Relaxed surfaces of Cl3Li9O2As2Be2 (I4/mmm)

Miller indices refer to the conventional cell with roughly a = 3.8 Å, c = 32.9 Å. A slab's termination, or an adsorbate's site, needn't be the most stable one. Unless it was free, the lattice is the bulk crystal's, which may come from another functional.

A (001) slab (2 As, 2 Be, 3 Cl, 9 Li and 2 O atoms), relaxed in r2SCAN with the first 5 atoms held:
18
Lattice="3.7896 0 0 0 3.7896 0 0 0 28.1679" pbc="T T F"
O 0 0 12.847
Li 1.895 0 12.848
Li 0 1.895 12.848
Li 0 0 14.771
Cl 1.895 1.895 14.757
Cl 1.895 1.895 6.924
Li 0 0 7.099
Li 1.895 0 8.945
Li 0 1.895 8.945
O 0 0 8.963
Li 0 0 10.904
Cl 1.895 1.895 10.898
Li 1.895 1.895 17.119
As 0 0 17.741
Be 1.895 0 19.12
Be 0 1.895 19.12
As 1.895 1.895 20.516
Li 0 0 21.101

A (103) slab (12 As, 12 Be, 18 Cl, 54 Li and 12 O atoms), relaxed in r2SCAN:
108
Lattice="7.5793 0 0 -1.8948 17.4068 0 0 0 24.8056" pbc="T T F"
Cl -0.002 0.336 7.031
Li 3.787 5.689 7.275
Cl 3.787 3.273 7.503
As 1.888 7.45 7.483
As 5.687 7.454 7.488
Li 1.722 2.079 7.731
Li 5.851 2.081 7.734
Li -0.034 13.405 7.761
Li 3.82 13.41 7.756
Li 5.683 15.396 7.801
Be 0 8.201 8.229
O -0.002 15.136 8.227
Li 1.893 15.138 8.159
O 3.789 15.138 8.226
Cl -0.004 3.623 8.301
Be 3.786 8.118 8.337
Cl 1.897 12.338 8.517
Li 1.923 9.945 8.58
Li 5.654 9.94 8.6
Cl 5.679 12.326 8.662
Li -0.107 16.962 8.668
Li 3.894 16.964 8.667
Li -0.014 5.84 8.891
Li -0.002 1.303 9.448
O 1.931 1.312 9.435
O 5.645 1.313 9.436
Li 3.788 1.528 9.431
Be 1.898 7.742 9.782
Be 5.676 7.747 9.79
Li -0.095 14.595 10.006
Li 3.885 14.592 10.005
Li 1.757 3.175 10.121
Li 5.818 3.178 10.13
As 0.003 9.17 10.26
As 3.784 9.171 10.305
Cl 1.894 16.213 10.734
Cl 5.684 16.282 10.707
As 1.889 5.838 11.039
As 5.691 5.865 11.067
Li -0.025 11.823 11.12
Li 3.815 11.824 11.133
Li 5.643 0.662 11.248
Li 1.934 0.667 11.251
Be 0.013 7.129 11.546
Be 3.775 7.119 11.494
O -0.013 13.669 11.642
O 3.803 13.67 11.644
Li 1.895 13.724 11.745
Li 5.685 13.686 11.811
Cl 0.001 2.366 11.872
Cl 3.789 2.379 11.892
Li 1.89 9.023 12.178
Li 5.686 9.015 12.197
Li 0 15.55 12.403
Li 3.79 15.55 12.403
Li 0.005 4.672 12.628
Li 3.788 4.679 12.609
Cl 1.894 11.328 12.934
Cl 5.686 11.315 12.913
Li 3.789 0.008 12.994
Li 5.685 17.377 13.06
O 1.908 0.025 13.163
O 5.671 0.024 13.161
Be 1.881 6.565 13.259
Be 5.699 6.576 13.312
Li -0.039 13.027 13.555
Li 3.832 13.032 13.558
Li 1.92 1.871 13.686
Li 5.659 1.87 13.673
As 3.784 7.829 13.739
As 0.006 7.856 13.767
Cl 1.895 14.819 14.098
Cl 5.686 14.888 14.072
As 1.892 4.524 14.545
As 5.69 4.523 14.501
Li 0.138 10.519 14.685
Li 3.656 10.516 14.675
Li 0.095 16.506 14.799
Li 3.694 16.509 14.801
Be 3.798 5.947 15.016
Be -0.004 5.952 15.024
Li 5.686 12.166 15.374
O -0.036 12.382 15.371
Li 1.897 12.391 15.358
O 3.829 12.381 15.369
Li 1.909 7.854 15.915
Cl 3.796 1.368 16.143
Li 0.107 14.139 16.137
Li 3.686 14.137 16.139
Li -0.028 3.749 16.226
Li 3.82 3.755 16.206
Cl -0.002 1.356 16.289
Be 5.688 5.577 16.468
Cl 1.899 10.071 16.504
Be 1.895 5.493 16.577
O 0.002 15.965 16.579
O 3.791 15.963 16.579
Li 5.686 15.963 16.647
Li 1.929 0.289 17.045
Li 5.654 0.284 17.05
Li 1.896 15.705 17.005
Li 0.173 11.615 17.075
Li 3.623 11.613 17.072
As 0.006 6.244 17.323
As 3.788 6.24 17.318
Cl 5.687 10.421 17.302
Li 5.687 8.006 17.531
Cl 1.897 13.358 17.774

A (101) slab (12 As, 12 Be, 18 Cl, 54 Li and 12 O atoms), relaxed in r2SCAN:
108
Lattice="7.5793 0 0 -1.8948 16.5612 0 0 0 25.3543" pbc="T T F"
Cl -0.001 0.325 6.903
Li 1.668 2.182 7.302
Li 5.911 2.182 7.303
Cl 3.789 3.752 7.344
Cl 0 3.96 7.478
Li 0 6.347 7.922
Li 3.789 6.092 7.976
As -0.001 9.451 8.103
As 3.791 9.5 8.136
Li 5.684 14.539 8.159
Be 1.909 8.394 8.347
Be 5.67 8.392 8.348
Li -0.033 12.518 8.625
Li 3.822 12.51 8.626
O -0.012 14.387 8.627
Li 1.895 14.399 8.584
O 3.802 14.383 8.629
Li -0.106 16.299 8.683
Li 3.895 16.297 8.686
Li 0 1.606 9.146
O 1.916 1.691 9.067
O 5.663 1.691 9.068
Li 3.789 1.846 9.105
Li 1.842 3.618 9.389
Li 5.738 3.619 9.389
As 1.901 6.562 9.7
As 5.678 6.562 9.699
Be 0.001 8.017 9.904
Be 3.789 8.018 9.897
Li 5.676 10.047 10.188
Li 1.903 10.058 10.176
Cl 1.889 12.343 10.356
Cl 5.69 12.326 10.385
Li -0.094 14.3 10.524
Li 3.884 14.297 10.524
Cl 1.896 16.134 10.766
Cl 5.684 16.17 10.762
Li 1.919 1.382 10.975
Li 5.659 1.382 10.975
Cl 0.001 3.367 11.203
Cl 3.789 3.379 11.204
Li -0.002 5.726 11.454
Li 3.791 5.73 11.46
Be 1.899 7.757 11.754
Be 5.68 7.756 11.751
As 0.001 9.115 11.941
As 3.788 9.117 11.949
Li 0.003 12.135 12.25
Li 3.786 12.131 12.255
Li 1.895 14.034 12.396
O -0.01 14.015 12.455
O 3.8 14.013 12.454
Li 5.685 14.001 12.486
Li 0 15.911 12.677
Li 3.79 15.911 12.677
O 1.905 1.245 12.899
O 5.675 1.248 12.9
Li 3.789 1.259 12.869
Li 0 1.226 12.959
Li 1.891 3.126 13.104
Li 5.688 3.129 13.099
As 1.894 6.145 13.413
As 5.686 6.143 13.405
Be -0.004 7.503 13.601
Be 3.794 7.504 13.603
Li 1.896 9.534 13.9
Li 5.683 9.53 13.894
Cl 1.894 11.894 14.151
Cl 5.686 11.882 14.15
Li -0.025 13.879 14.379
Li 3.815 13.879 14.379
Cl 1.896 15.651 14.592
Cl 5.684 15.688 14.588
Li 1.989 0.961 14.83
Li 5.59 0.964 14.83
Cl 0.006 2.918 14.998
Cl 3.784 2.934 14.97
Li -0.008 5.202 15.178
Li 3.798 5.213 15.167
Be 1.894 7.243 15.45
Be 5.685 7.242 15.457
As -0.006 8.698 15.654
As 3.796 8.699 15.655
Li 0.053 11.642 15.965
Li 3.736 11.642 15.965
Li 5.685 13.415 16.249
Li 1.895 13.655 16.208
O -0.022 13.57 16.287
O 3.812 13.57 16.286
O 1.907 0.874 16.727
O 5.672 0.877 16.725
Li 1.928 2.743 16.73
Li 5.652 2.751 16.728
Li 0.106 15.523 16.671
Li 3.684 15.525 16.668
Li -0.001 0.862 16.77
Be -0.014 6.866 17.007
Be 3.804 6.868 17.006
Li 3.791 0.721 17.196
As 5.684 5.761 17.218
As 1.896 5.809 17.252
Li 1.895 8.913 17.433
Li 5.685 9.168 17.378
Cl 1.895 11.3 17.877
Cl 5.685 11.508 18.01
Li 0.227 13.078 18.052
Li 3.563 13.079 18.052
Cl 1.896 14.935 18.451

A (100) slab (12 As, 12 Be, 18 Cl, 54 Li and 12 O atoms), relaxed in r2SCAN:
108
Lattice="3.7896 0 0 0 32.905 0 0 0 23.5341" pbc="T T F"
Cl 0 0 6.662
Li 1.895 1.867 6.871
Cl 0 3.911 6.884
Cl 0 28.994 6.884
Li 1.895 31.038 6.871
Li 1.895 14.519 7.036
Li 1.895 18.386 7.036
As 0 9.711 7.063
O 0 14.536 7.13
Li 0 16.452 7.102
O 0 18.369 7.13
As 0 23.194 7.063
Li 0 6.297 7.22
Li 0 26.608 7.22
Li 0 12.639 7.271
Li 0 20.266 7.271
Be 1.895 8.644 7.366
Be 1.895 24.261 7.366
Li 1.895 3.841 8.604
Li 1.895 29.064 8.604
O 1.895 1.924 8.72
Li 0 1.963 8.721
Li 0 30.942 8.721
O 1.895 30.981 8.72
Li 1.895 0 8.768
As 1.895 6.93 8.87
Be 0 8.387 8.941
Be 0 24.518 8.941
As 1.895 25.975 8.87
Cl 1.895 12.7 9.042
Cl 1.895 16.452 9.04
Cl 1.895 20.205 9.042
Li 1.895 10.41 9.085
Li 0 14.605 9.055
Li 0 18.3 9.055
Li 1.895 22.495 9.085
Cl 0 0 10.628
Li 1.895 1.979 10.633
Li 1.895 30.926 10.633
Cl 0 3.844 10.67
Li 0 6.21 10.69
Li 0 26.695 10.69
Cl 0 29.061 10.67
Be 1.895 8.275 10.837
Be 1.895 24.63 10.837
As 0 9.642 10.911
As 0 23.263 10.911
Li 0 12.629 10.983
O 0 14.534 10.984
Li 1.895 14.537 10.97
Li 0 16.452 11.046
O 0 18.371 10.984
Li 1.895 18.368 10.97
Li 0 20.276 10.983
Li 1.895 0 12.488
Li 0 1.916 12.564
O 1.895 1.918 12.55
Li 1.895 3.823 12.551
As 1.895 6.811 12.623
As 1.895 26.094 12.623
Li 1.895 29.082 12.551
Li 0 30.989 12.564
O 1.895 30.987 12.55
Be 0 8.177 12.697
Be 0 24.728 12.697
Li 1.895 10.242 12.844
Li 1.895 22.663 12.844
Cl 1.895 12.609 12.864
Li 0 14.474 12.901
Cl 1.895 16.452 12.907
Li 0 18.431 12.901
Cl 1.895 20.296 12.864
Li 0 6.042 14.449
Li 0 26.863 14.449
Cl 0 0 14.494
Li 1.895 1.848 14.479
Cl 0 3.752 14.492
Cl 0 29.153 14.492
Li 1.895 31.057 14.479
Be 1.895 8.066 14.593
Be 1.895 24.839 14.593
As 0 9.522 14.664
As 0 23.382 14.664
O 0 14.528 14.814
Li 1.895 14.49 14.813
Li 0 16.452 14.766
O 0 18.377 14.814
Li 1.895 18.415 14.813
Li 0 12.611 14.93
Li 0 20.294 14.93
Be 0 7.809 16.168
Be 0 25.096 16.168
Li 1.895 3.814 16.263
Li 1.895 10.156 16.314
Li 1.895 22.749 16.314
Li 1.895 29.091 16.263
Li 1.895 0 16.432
O 1.895 1.917 16.405
O 1.895 30.988 16.405
Li 0 1.933 16.498
As 1.895 6.741 16.471
As 1.895 26.164 16.471
Li 0 30.972 16.498
Cl 1.895 12.542 16.65
Li 0 14.586 16.663
Li 0 18.319 16.663
Cl 1.895 20.363 16.65
Cl 1.895 16.452 16.872
